Relaxed crystal structures

Cr3Si4 (I4/mmm), relaxed in r2SCAN:
{"group": "I4/mmm", "cell": {"a": 3.023, "c": 17.748}, "sites": [["Cr", "2a", 0, 0, 0], ["Cr", "4e", 0, 0, 0.2906], ["Si", "4e", 0, 0, 0.1448], ["Si", "4e", 0, 0, 0.4312]]}

CrB (Cmcm), relaxed in PBEsol:
{"group": "Cmcm", "cell": {"a": 2.893, "b": 7.773, "c": 2.894}, "sites": [["Cr", "4c", 0, 0.1455, 0.25], ["B", "4c", 0, 0.4348, 0.25]]}

Cr4AlB4 (Immm), relaxed in PBEsol:
{"group": "Immm", "cell": {"a": 2.896, "b": 18.711, "c": 2.906}, "sites": [["Al", "2a", 0, 0, 0], ["Cr", "4g", 0, 0.4125, 0], ["Cr", "4h", 0, 0.2075, 0.5], ["B", "4g", 0, 0.1195, 0], ["B", "4h", 0, 0.3276, 0.5]]}

CrAlSi (I4mm), relaxed in r2SCAN:
{"group": "I4mm", "cell": {"a": 3.055, "c": 8.185}, "sites": [["Cr", "2a", 0, 0, 0], ["Al", "2a", 0, 0, 0.3279], ["Si", "2a", 0, 0, 0.6461]]}

CrB2 (R-3m), relaxed in PBEsol:
{"group": "R-3m", "cell": {"a": 2.893, "c": 19.033}, "sites": [["Cr", "6c", 0, 0, 0.074], ["B", "6c", 0, 0, 0.3329], ["B", "6c", 0, 0, 0.1834]]}

Cr3MnB8 (Pm), relaxed in r2SCAN:
{"group": "Pm", "cell": {"a": 5.03, "b": 2.918, "c": 6.548, "beta": 104.9}, "sites": [["Mn", "1a", 0.074, 0, 0.222], ["Cr", "1b", 0.573, 0.5, 0.2197], ["Cr", "1a", 0.9273, 0, 0.7787], ["Cr", "1b", 0.4226, 0.5, 0.7763], ["B", "1a", 0.3324, 0, 0.9986], ["B", "1b", 0.8307, 0.5, 0.996], ["B", "1a", 0.6663, 0, 0.0009], ["B", "1b", 0.1665, 0.5, 0.0003], ["B", "1a", 0.1823, 0, 0.5486], ["B", "1b", 0.6821, 0.5, 0.548], ["B", "1a", 0.8141, 0, 0.4485], ["B", "1b", 0.3147, 0.5, 0.4482]]}

Cr3ReB8 (Pm), relaxed in r2SCAN:
{"group": "Pm", "cell": {"a": 5.078, "b": 2.932, "c": 6.695, "beta": 104.66}, "sites": [["Re", "1a", 0.076, 0, 0.228], ["Cr", "1b", 0.5763, 0.5, 0.2246], ["Cr", "1a", 0.9281, 0, 0.7792], ["Cr", "1b", 0.4266, 0.5, 0.7811], ["B", "1a", 0.3351, 0, 0.9932], ["B", "1b", 0.8258, 0.5, 0.9839], ["B", "1a", 0.665, 0, -0.0016], ["B", "1b", 0.1675, 0.5, -0.0058], ["B", "1a", 0.1872, 0, 0.5615], ["B", "1b", 0.686, 0.5, 0.5526], ["B", "1a", 0.8155, 0, 0.4561], ["B", "1b", 0.3245, 0.5, 0.4592]]}

Cr3TcB8 (Pm), relaxed in PBEsol:
{"group": "Pm", "cell": {"a": 5.057, "b": 2.919, "c": 6.662, "beta": 104.66}, "sites": [["Tc", "1a", 0.076, 0, 0.228], ["Cr", "1b", 0.5747, 0.5, 0.2247], ["Cr", "1a", 0.9275, 0, 0.7797], ["Cr", "1b", 0.4257, 0.5, 0.7806], ["B", "1a", 0.3343, 0, 0.9936], ["B", "1b", 0.8257, 0.5, 0.9858], ["B", "1a", 0.665, 0, 1], ["B", "1b", 0.1669, 0.5, 0.9954], ["B", "1a", 0.1862, 0, 0.5617], ["B", "1b", 0.6857, 0.5, 0.5535], ["B", "1a", 0.8141, 0, 0.4554], ["B", "1b", 0.324, 0.5, 0.4594]]}

VCr3B8 (Pm), relaxed in PBEsol:
{"group": "Pm", "cell": {"a": 5.026, "b": 2.898, "c": 6.635, "beta": 104.59}, "sites": [["V", "1a", 0.075, 0, 0.225], ["Cr", "1b", 0.5735, 0.5, 0.2241], ["Cr", "1a", 0.9216, 0, 0.7786], ["Cr", "1b", 0.4296, 0.5, 0.7813], ["B", "1a", 0.3325, 0, 0.9996], ["B", "1b", 0.8328, 0.5, 1.0006], ["B", "1a", 0.6659, 0, 0.0024], ["B", "1b", 0.166, 0.5, 0.998], ["B", "1a", 0.1837, 0, 0.5544], ["B", "1b", 0.6828, 0.5, 0.5516], ["B", "1a", 0.8162, 0, 0.4545], ["B", "1b", 0.3195, 0.5, 0.4576]]}

VCr3B8 (Cm), relaxed in r2SCAN:
{"group": "Cm", "cell": {"a": 13.02, "b": 2.914, "c": 5.045, "beta": 97.42}, "sites": [["V", "2a", 0.1125, 0, 0.0375], ["Cr", "2a", 0.6119, 0, 0.5362], ["Cr", "2a", 0.3893, 0, 0.463], ["Cr", "2a", 0.8896, 0, 0.9627], ["B", "2a", 0.5012, 0, 0.1672], ["B", "2a", 1.001, 0, 0.6659], ["B", "2a", 0.0005, 0, 0.3339], ["B", "2a", 0.4996, 0, 0.8319], ["B", "2a", 0.2758, 0, 0.0922], ["B", "2a", 0.7752, 0, 0.5911], ["B", "2a", 0.2272, 0, 0.4096], ["B", "2a", 0.7289, 0, 0.9083]]}
